Relaxed structures from a DFT study of these cases, among others:
- dicarbonyl(cyclopentadienyl)(ethyl)ruthenium adsorbed on a full inhibitor layer of (dimethylamino)trimethylsilane (bound by SiMe3(NMe2) + H* → SiC3H9* + C2H7N; 2.8 per nm²) on amorphous SiO2 with 4.1 OH per nm²
- the reaction O-H* + RuCpEt(CO)2 → O-RuEt(CO)2* + CpH (RuCpEt(CO)2 = dicarbonyl(cyclopentadienyl)(ethyl)ruthenium) at a full inhibitor layer of (dimethylamino)trimethylsilane (bound by SiMe3(NMe2) + H* → SiC3H9* + C2H7N; 2.8 per nm²) on amorphous SiO2 with 4.1 OH per nm²
- the reaction O-H* + RuCpEt(CO)2 → O-Ru(C5H5)(CO)2* + C2H6 (RuCpEt(CO)2 = dicarbonyl(cyclopentadienyl)(ethyl)ruthenium) at a full inhibitor layer of (dimethylamino)trimethylsilane (bound by SiMe3(NMe2) + H* → SiC3H9* + C2H7N; 2.8 per nm²) on amorphous SiO2 with 4.1 OH per nm²
- the reaction O-[C3H9Si]* + RuCpEt(CO)2 → O-Ru(C5H5)(CO)2* + [C3H9Si]Et (RuCpEt(CO)2 = dicarbonyl(cyclopentadienyl)(ethyl)ruthenium) at a full inhibitor layer of (dimethylamino)trimethylsilane (bound by SiMe3(NMe2) + H* → SiC3H9* + C2H7N; 2.8 per nm²) on amorphous SiO2 with 4.1 OH per nm²
- the reaction RuCpEt(CO)2 → Ru(C5H5)Et(CO)* + CO (RuCpEt(CO)2 = dicarbonyl(cyclopentadienyl)(ethyl)ruthenium) at a full inhibitor layer of (dimethylamino)trimethylsilane (bound by SiMe3(NMe2) + H* → SiC3H9* + C2H7N; 2.8 per nm²) on amorphous SiO2 with 4.1 OH per nm²
- dicarbonyl(cyclopentadienyl)(ethyl)ruthenium adsorbed on a full inhibitor layer of (dimethylamino)trimethylsilane (bound by SiMe3(NMe2) + H* → SiC3H9* + C2H7N; 2.8 per nm²), less one molecule per cell, on amorphous SiO2 with 4.1 OH per nm²
- the reaction O-H* + RuCpEt(CO)2 → O-RuEt(CO)2* + CpH (RuCpEt(CO)2 = dicarbonyl(cyclopentadienyl)(ethyl)ruthenium) at a full inhibitor layer of (dimethylamino)trimethylsilane (bound by SiMe3(NMe2) + H* → SiC3H9* + C2H7N; 2.8 per nm²), less one molecule per cell, on amorphous SiO2 with 4.1 OH per nm²
- the reaction RuCpEt(CO)2 → Ru(C5H5)Et(CO)* + CO (RuCpEt(CO)2 = dicarbonyl(cyclopentadienyl)(ethyl)ruthenium) at a full inhibitor layer of (dimethylamino)trimethylsilane (bound by SiMe3(NMe2) + H* → SiC3H9* + C2H7N; 2.8 per nm²), less one molecule per cell, on amorphous SiO2 with 4.1 OH per nm²

They can include metastable forms and reference structures, such as a clean host or a free molecule. Learned potentials proposed many of the starting structures, and made any amorphous part.

A slab (C13H40O62RuSi32), relaxed in r2SCAN+rVV10 with the first 34 atoms held:
148
Lattice="12.0481 0 0 -0.1842 12.0409 0 0 0 30" pbc="T T F"
H 6.495 8.504 6
H 1.397 2.37 6.221
H 5.891 4.253 6.189
H 11.44 11.547 6.235
O 0.269 11.591 6.618
O 0.771 2.226 6.933
O 8.161 3.645 7.092
H 10.633 4.226 7.212
Si 6.606 3.958 7.436
Si 6.571 8.685 7.449
Si 0.771 0.764 7.654
O 7.192 10.182 7.744
H 2.94 4.14 7.884
Si 9.444 3.98 8.027
O 5.941 2.668 8.148
O 7.549 7.546 8.092
O 5.076 8.57 8.086
O 2.237 0.405 8.21
O 6.488 5.182 8.481
O 9.145 0.083 8.704
O 11.695 0.874 8.784
O 9.067 5.368 8.81
O 3.884 10.753 8.875
O 9.703 2.679 8.951
Si 7.654 6.183 8.968
Si 7.948 10.878 9.001
Si 3.326 0.06 9.346
Si 10.2 1.178 9.301
Si 4.285 9.267 9.312
O 8.806 9.659 9.647
O 2.968 8.441 9.835
O 6.863 11.426 10.101
O 5.329 9.28 10.562
O 2.308 11.819 10.685
Si 3.011 4.307 9.329
O 3.002 5.901 9.478
O 4.466 1.166 9.661
Si 5.355 2.518 9.656
O 4.376 3.749 9.987
O 1.796 3.604 10.142
O 7.321 6.465 10.516
Si 2.844 7.029 10.594
O 6.546 2.631 10.754
O 10.36 1.103 10.907
Si 9.196 9.498 11.223
O 1.409 6.776 11.324
O 10.663 10.073 11.519
O 11.758 3.29 11.582
O 4.132 7.043 11.594
O 9.052 3.196 11.725
Si 1.333 3.328 11.67
O 9.035 7.979 11.723
Si 7.106 11.505 11.714
Si 10.461 2.382 11.9
Si 4.999 8.393 11.925
Si 7.607 2.472 11.963
Si 7.704 7.078 11.955
Si 2.005 0.299 12.124
O 7.94 0.894 12.067
O 8.16 10.367 12.096
O 1.997 1.933 12.198
O 0.313 11.87 12.392
O 6.434 7.94 12.517
O 1.779 4.573 12.645
O 5.864 11.327 12.738
Si 1.224 6.11 12.806
Si 11.365 10.688 12.839
O 4.045 9.247 12.911
O 8.058 5.919 13.002
O 2.768 11.6 13.209
O 10.676 1.929 13.433
O 7.058 2.903 13.422
O 0.169 9.438 13.423
O 11.821 5.987 13.528
O 1.942 7.26 13.723
O 10.295 11.382 13.865
Si 3.386 10.293 13.952
H 10.107 3.893 14.18
Si 1.126 8.531 14.371
Si 5.919 11.416 14.384
Si 10.186 0.821 14.518
Si 8.663 5.658 14.479
H 4.178 3.16 14.585
O 9.312 4.176 14.638
H 2.034 0.779 14.835
O 6.105 0.924 14.819
Si 7.263 2.058 14.811
H 4.815 4.793 14.82
O 9.762 6.817 14.809
O 8.659 1.227 14.89
O 2.277 9.546 14.879
H 1.42 2.432 14.978
Si 11.338 6.492 15.036
O 7.149 10.597 14.991
O 4.528 10.813 14.952
C 4.34 3.947 15.325
O 0.118 7.851 15.442
C 1.738 1.551 15.541
O 7.507 5.701 15.603
H 3.358 4.278 15.677
H 9.679 9.09 15.813
O 11.018 0.949 15.879
H 7.327 4.803 15.927
H 2.633 1.824 16.1
O 6.929 3.014 16.08
O 11.57 5.388 16.173
H 6.681 7.784 16.202
H 9.902 10.726 16.443
Si 7.531 10.095 16.537
C 9.356 9.792 16.581
Si 0.406 0.988 16.687
Si 5.409 3.38 16.74
H 0.504 10.57 16.704
C 6.504 8.594 16.911
H 5.443 8.856 16.873
H 4.578 1.041 17.021
H 9.276 6.829 17.252
H 0.149 3.244 17.432
C 0.553 11.368 17.447
H 7.772 0.353 17.509
H 6.019 5.675 17.536
H 9.649 9.391 17.553
C 4.738 1.91 17.66
C 7.107 11.443 17.753
H 6.03 11.607 17.804
H 6.715 8.208 17.912
H 1.552 11.343 17.89
C 0.212 2.299 17.999
C 5.637 4.753 17.974
Ru 10.872 4.954 17.969
H 10.751 7.48 17.998
H 3.786 2.178 18.128
C 9.916 6.783 18.137
H 11.876 11.136 18.23
H 4.66 4.979 18.413
H 5.426 1.629 18.46
H 11.365 2.141 18.599
C 9.463 4.003 18.586
H 1.072 2.379 18.667
H 6.298 4.449 18.788
H 7.439 11.152 18.754
O 8.571 3.365 18.944
C 9.133 7.078 19.393
H 8.718 8.092 19.352
H 8.29 6.394 19.509
C 11.354 4.956 19.722
H 9.747 7.019 20.293
O 11.722 4.976 20.814

A slab (C9H36O60Si32), relaxed in r2SCAN+rVV10 with the first 34 atoms held:
137
Lattice="12.0481 0 0 -0.1842 12.0409 0 0 0 27.5" pbc="T T F"
H 6.495 8.504 6
H 1.397 2.37 6.221
H 5.891 4.253 6.189
H 11.44 11.547 6.235
O 0.269 11.591 6.618
O 0.771 2.226 6.933
O 8.161 3.645 7.092
H 10.633 4.226 7.212
Si 6.606 3.958 7.436
Si 6.571 8.685 7.449
Si 0.771 0.764 7.654
O 7.192 10.182 7.743
H 2.94 4.14 7.884
Si 9.444 3.98 8.027
O 5.941 2.668 8.148
O 7.549 7.546 8.092
O 5.076 8.57 8.086
O 2.237 0.405 8.21
O 6.488 5.182 8.481
O 9.145 0.083 8.704
O 11.695 0.874 8.784
O 9.067 5.368 8.81
O 3.884 10.753 8.875
O 9.703 2.679 8.951
Si 7.654 6.183 8.968
Si 7.948 10.878 9
Si 3.326 0.06 9.347
Si 10.2 1.178 9.301
Si 4.285 9.267 9.312
O 8.806 9.659 9.647
O 2.968 8.441 9.835
O 6.863 11.426 10.101
O 5.329 9.28 10.562
O 2.308 11.819 10.685
Si 3.013 4.303 9.329
O 3.032 5.898 9.462
O 4.471 1.161 9.661
Si 5.357 2.515 9.658
O 4.375 3.742 9.99
O 1.798 3.613 10.152
O 7.289 6.451 10.516
Si 2.857 7.023 10.577
O 6.542 2.634 10.764
O 10.34 1.097 10.906
Si 9.218 9.474 11.207
O 1.414 6.784 11.278
O 10.705 10.001 11.478
O 11.741 3.276 11.564
O 4.138 7.042 11.589
O 9.047 3.184 11.74
Si 1.31 3.329 11.674
O 9.01 7.958 11.701
Si 7.121 11.472 11.718
Si 10.455 2.37 11.916
Si 7.672 7.078 11.943
Si 4.972 8.41 11.922
Si 7.608 2.46 11.965
Si 1.997 0.298 12.13
O 7.904 0.876 12.076
O 8.213 10.366 12.087
O 1.974 1.933 12.209
O 0.311 11.836 12.366
O 6.412 7.965 12.53
O 1.721 4.586 12.646
Si 1.19 6.133 12.755
Si 11.388 10.63 12.803
O 5.925 11.206 12.782
O 3.993 9.262 12.881
O 7.986 5.954 13.049
O 2.747 11.632 13.254
O 10.689 1.865 13.421
O 7.096 2.873 13.447
O 11.737 6.13 13.365
O 0.206 9.394 13.386
O 1.953 7.225 13.705
O 10.284 11.29 13.808
Si 3.357 10.297 13.957
Si 1.142 8.498 14.362
Si 5.939 11.319 14.427
Si 10.224 0.728 14.476
H 4.275 3.529 14.608
Si 8.354 6.172 14.623
H 5.249 5 14.721
O 9.711 7.056 14.714
O 6.11 0.847 14.799
Si 7.285 1.945 14.781
H 6.632 7.56 14.817
O 8.693 1.144 14.851
Si 11.243 6.571 14.879
O 2.272 9.523 14.887
H 0.637 3.247 15.022
O 4.525 10.749 14.957
H 1.88 1.996 15.199
O 7.126 10.522 15.152
C 4.644 4.296 15.295
O 8.73 4.807 15.398
O 7.115 6.922 15.354
O 0.127 7.803 15.415
C 1.188 2.643 15.745
H 8.051 4.174 15.712
H 3.774 4.84 15.673
O 11.102 0.758 15.806
O 11.393 5.364 15.937
H 10.585 4.836 16.011
O 7.043 2.912 16.06
H 1.78 3.334 16.349
H 9.294 8.64 16.339
H 9.966 10.267 16.43
Si 5.607 3.554 16.703
H 4.393 1.39 16.845
Si 0.038 1.638 16.806
Si 7.521 10.31 16.776
C 9.224 9.592 16.862
H 6.203 8.225 17.129
H 1.433 11.819 17.193
H 10.165 3.129 17.289
H 8.489 0.571 17.355
C 4.628 2.207 17.531
H 6.726 5.626 17.47
H 5.234 9.671 17.46
H 6.738 0.432 17.552
C 6.228 9.225 17.561
C 7.501 11.947 17.673
C 0.984 0.405 17.827
H 3.681 2.626 17.883
C 10.975 2.688 17.877
C 6.168 4.816 17.94
H 9.498 9.427 17.908
H 5.147 1.795 18.398
H 11.518 3.503 18.358
H 5.306 5.261 18.445
H 0.122 11.789 18.376
H 1.633 0.901 18.554
H 6.438 9.121 18.63
H 10.508 2.081 18.656
H 6.8 4.355 18.703
H 7.631 11.753 18.742

A slab (C18H46O62RuSi32), relaxed in r2SCAN+rVV10 with the first 34 atoms held:
159
Lattice="12.0481 0 0 -0.1842 12.0409 0 0 0 30" pbc="T T F"
H 6.495 8.504 6
H 1.397 2.37 6.221
H 5.891 4.253 6.189
H 11.44 11.547 6.235
O 0.269 11.591 6.618
O 0.771 2.226 6.933
O 8.161 3.645 7.092
H 10.633 4.226 7.212
Si 6.606 3.958 7.436
Si 6.571 8.685 7.449
Si 0.771 0.764 7.654
O 7.192 10.182 7.744
H 2.94 4.14 7.884
Si 9.444 3.98 8.027
O 5.941 2.668 8.148
O 7.549 7.546 8.092
O 5.076 8.57 8.086
O 2.237 0.405 8.21
O 6.488 5.182 8.481
O 9.145 0.083 8.704
O 11.695 0.874 8.784
O 9.067 5.368 8.81
O 3.884 10.753 8.875
O 9.703 2.679 8.951
Si 7.654 6.183 8.968
Si 7.948 10.878 9.001
Si 3.326 0.06 9.346
Si 10.2 1.178 9.301
Si 4.285 9.267 9.312
O 8.806 9.659 9.647
O 2.968 8.441 9.835
O 6.863 11.426 10.101
O 5.329 9.28 10.562
O 2.308 11.819 10.685
Si 3.007 4.309 9.332
O 2.999 5.901 9.493
O 4.469 1.166 9.662
Si 5.356 2.52 9.66
O 4.374 3.749 9.986
O 1.793 3.61 10.148
O 7.301 6.455 10.519
Si 2.838 7.035 10.604
O 6.538 2.641 10.773
O 10.355 1.107 10.904
Si 9.227 9.477 11.2
O 1.403 6.795 11.338
O 10.719 10.01 11.428
O 11.75 3.298 11.583
O 4.124 7.055 11.609
O 9.055 3.191 11.73
Si 1.321 3.339 11.676
O 9.023 7.963 11.706
Si 7.131 11.474 11.719
Si 10.464 2.38 11.912
Si 7.681 7.084 11.947
Si 4.976 8.417 11.929
Si 7.618 2.462 11.964
Si 2.012 0.318 12.126
O 7.921 0.879 12.06
O 8.224 10.369 12.082
O 1.99 1.949 12.206
O 0.323 11.861 12.353
O 6.416 7.96 12.528
O 1.764 4.586 12.65
Si 11.413 10.634 12.748
Si 1.222 6.12 12.818
O 5.948 11.215 12.797
O 3.997 9.297 12.865
O 8.013 5.955 13.046
O 2.779 11.679 13.248
O 0.267 9.397 13.277
O 10.695 1.854 13.409
O 7.129 2.863 13.457
O 11.808 6.027 13.534
O 1.976 7.241 13.744
O 10.293 11.26 13.753
Si 3.383 10.341 13.944
Si 1.169 8.555 14.323
Si 10.252 0.688 14.441
Si 5.968 11.32 14.444
H 4.409 3.374 14.63
Si 8.413 6.115 14.615
H 5.211 4.944 14.739
O 9.738 7.05 14.721
O 6.148 0.848 14.819
Si 7.332 1.935 14.79
O 8.73 1.114 14.85
H 6.535 7.306 14.935
O 2.278 9.584 14.862
H 0.401 3.306 14.984
Si 11.275 6.645 14.964
O 4.543 10.767 14.961
O 7.142 10.511 15.168
H 1.773 2.238 15.291
C 4.677 4.185 15.315
O 8.886 4.737 15.321
O 7.173 6.769 15.418
O 0.115 7.933 15.372
O 11.184 0.677 15.734
H 8.212 4.135 15.702
H 3.74 4.622 15.671
C 4.311 7.526 15.726
C 0.981 2.821 15.772
O 7.122 2.905 16.073
H 9.463 8.843 16.145
O 11.428 5.612 16.237
H 10.66 5.018 16.307
H 1.451 3.613 16.36
H 10.068 10.461 16.499
O 3.637 7.317 16.603
Si 5.684 3.524 16.737
Si 11.945 1.697 16.794
C 9.341 9.705 16.799
Si 7.604 10.32 16.777
H 4.481 1.355 16.92
H 9.806 2.915 16.98
H 8.354 0.654 17.328
H 6.535 8.121 17.261
H 1.642 0.055 17.353
H 6.818 5.597 17.504
H 5.404 9.466 17.536
H 6.649 0.313 17.644
C 4.704 2.191 17.585
C 6.443 9.142 17.63
C 10.577 2.596 17.688
H 9.522 6.827 17.676
C 7.473 11.94 17.689
H 9.602 9.392 17.813
C 0.896 0.615 17.923
H 3.749 2.624 17.902
C 6.237 4.798 17.965
C 0.068 8.082 18.106
O 0.256 9.23 18.087
H 10.916 3.478 18.231
H 2.916 5.377 18.17
H 10.09 1.929 18.405
Ru 0.001 6.291 18.396
H 0.072 11.92 18.417
H 5.198 1.807 18.479
H 5.377 5.252 18.465
H 9.592 5.286 18.522
C 9.924 6.333 18.569
H 1.424 1.174 18.698
H 1.142 3.414 18.658
H 6.853 4.33 18.737
H 6.688 9.127 18.697
H 7.7 11.755 18.744
C 2.086 5.425 18.857
C 1.151 4.38 19.136
C 1.733 6.521 19.684
H 2.245 7.471 19.73
H 8.246 6.979 19.801
C 9.344 6.99 19.809
H 9.663 8.032 19.897
C 0.25 4.805 20.126
H 11.477 4.232 20.53
C 0.57 6.162 20.459
H 9.662 6.481 20.723
H 0.111 6.759 21.23

A slab (C17H46O61RuSi32), relaxed in r2SCAN+rVV10 with the first 34 atoms held:
157
Lattice="12.0481 0 0 -0.1842 12.0409 0 0 0 30" pbc="T T F"
H 6.495 8.504 6
H 1.397 2.37 6.221
H 5.891 4.253 6.189
H 11.44 11.547 6.235
O 0.269 11.591 6.618
O 0.771 2.226 6.933
O 8.161 3.645 7.092
H 10.633 4.226 7.212
Si 6.606 3.958 7.436
Si 6.571 8.685 7.449
Si 0.771 0.764 7.654
O 7.192 10.182 7.744
H 2.94 4.14 7.884
Si 9.444 3.98 8.027
O 5.941 2.668 8.148
O 7.549 7.546 8.092
O 5.076 8.57 8.086
O 2.237 0.405 8.21
O 6.488 5.182 8.481
O 9.145 0.083 8.704
O 11.695 0.874 8.784
O 9.067 5.368 8.81
O 3.884 10.753 8.875
O 9.703 2.679 8.951
Si 7.654 6.183 8.968
Si 7.948 10.878 9.001
Si 3.326 0.06 9.346
Si 10.2 1.178 9.301
Si 4.285 9.267 9.312
O 8.806 9.659 9.647
O 2.968 8.441 9.835
O 6.863 11.426 10.101
O 5.329 9.28 10.562
O 2.308 11.819 10.685
Si 3.005 4.307 9.333
O 2.994 5.9 9.495
O 4.469 1.166 9.662
Si 5.357 2.52 9.661
O 4.375 3.75 9.985
O 1.793 3.606 10.151
O 7.298 6.452 10.518
Si 2.837 7.035 10.605
O 6.538 2.642 10.776
O 10.354 1.103 10.903
Si 9.226 9.478 11.202
O 1.407 6.796 11.347
O 10.718 10.002 11.44
O 11.754 3.288 11.593
O 4.128 7.056 11.605
O 9.06 3.191 11.726
Si 1.324 3.335 11.681
O 9.022 7.963 11.702
Si 7.131 11.479 11.717
Si 10.465 2.372 11.916
Si 7.683 7.081 11.943
Si 4.979 8.416 11.928
Si 7.623 2.465 11.964
Si 2.006 0.313 12.126
O 7.925 0.881 12.06
O 8.22 10.369 12.084
O 1.995 1.944 12.209
O 0.314 11.865 12.348
O 6.419 7.961 12.528
O 1.765 4.584 12.652
Si 1.227 6.119 12.827
Si 11.419 10.629 12.757
O 5.938 11.231 12.786
O 4.016 9.284 12.89
O 8.018 5.958 13.047
O 2.764 11.659 13.245
O 0.295 9.405 13.279
O 10.684 1.842 13.412
O 7.144 2.869 13.459
O 11.813 6.028 13.543
O 1.985 7.235 13.753
O 10.299 11.247 13.768
Si 3.381 10.335 13.954
Si 1.185 8.551 14.332
Si 5.957 11.338 14.432
Si 10.25 0.678 14.452
Si 8.404 6.158 14.616
H 4.358 3.577 14.697
O 9.741 7.076 14.707
O 6.147 0.863 14.818
Si 7.339 1.941 14.795
H 5.349 5.041 14.758
O 8.729 1.105 14.863
H 0.337 3.33 14.92
H 6.667 7.522 14.871
O 2.295 9.57 14.884
Si 11.272 6.662 14.965
O 4.535 10.794 14.961
H 1.712 2.241 15.127
O 7.121 10.505 15.147
C 4.752 4.353 15.36
O 8.847 4.799 15.367
O 7.16 6.866 15.375
O 0.115 7.946 15.374
O 11.185 0.676 15.744
C 0.965 2.834 15.665
H 8.183 4.161 15.705
H 3.896 4.912 15.749
O 7.135 2.919 16.071
H 1.49 3.616 16.215
H 10.631 5.066 16.339
O 11.408 5.644 16.251
H 9.316 8.724 16.283
H 9.93 10.349 16.582
Si 11.985 1.718 16.753
Si 5.733 3.599 16.753
Si 7.468 10.276 16.783
H 4.436 1.484 16.904
C 9.184 9.615 16.894
H 9.883 2.989 17.004
H 6.245 8.125 17.133
H 1.746 0.132 17.28
H 8.289 0.58 17.364
H 5.181 9.526 17.358
H 6.943 5.626 17.536
C 6.19 9.141 17.524
H 6.556 0.315 17.601
C 4.702 2.296 17.584
C 10.652 2.622 17.691
C 7.357 11.899 17.694
H 9.506 6.738 17.768
C 0.995 0.673 17.862
H 3.771 2.764 17.921
H 9.41 9.347 17.929
C 6.363 4.823 17.994
H 2.996 5.693 17.999
C -0.026 8.151 18.129
O 0.087 9.309 18.122
H 11.026 3.472 18.261
H 10.155 1.941 18.387
H 1.387 3.574 18.443
Ru 0.031 6.354 18.383
H 0.205 11.966 18.378
H 5.188 1.872 18.465
H 5.532 5.281 18.537
H 1.522 1.26 18.618
H 9.687 5.222 18.645
H 6.35 9.085 18.605
H 7 4.322 18.728
C 2.193 5.639 18.717
C 9.967 6.285 18.655
H 7.527 11.707 18.758
C 1.351 4.511 18.976
C 1.787 6.661 19.613
H 2.225 7.645 19.691
H 8.309 6.883 19.937
C 9.405 6.942 19.904
C 0.466 4.812 20.026
H 9.68 7.998 19.959
H 11.763 4.154 20.435
C 0.693 6.172 20.415
H 9.779 6.466 20.814
H 0.223 6.694 21.234
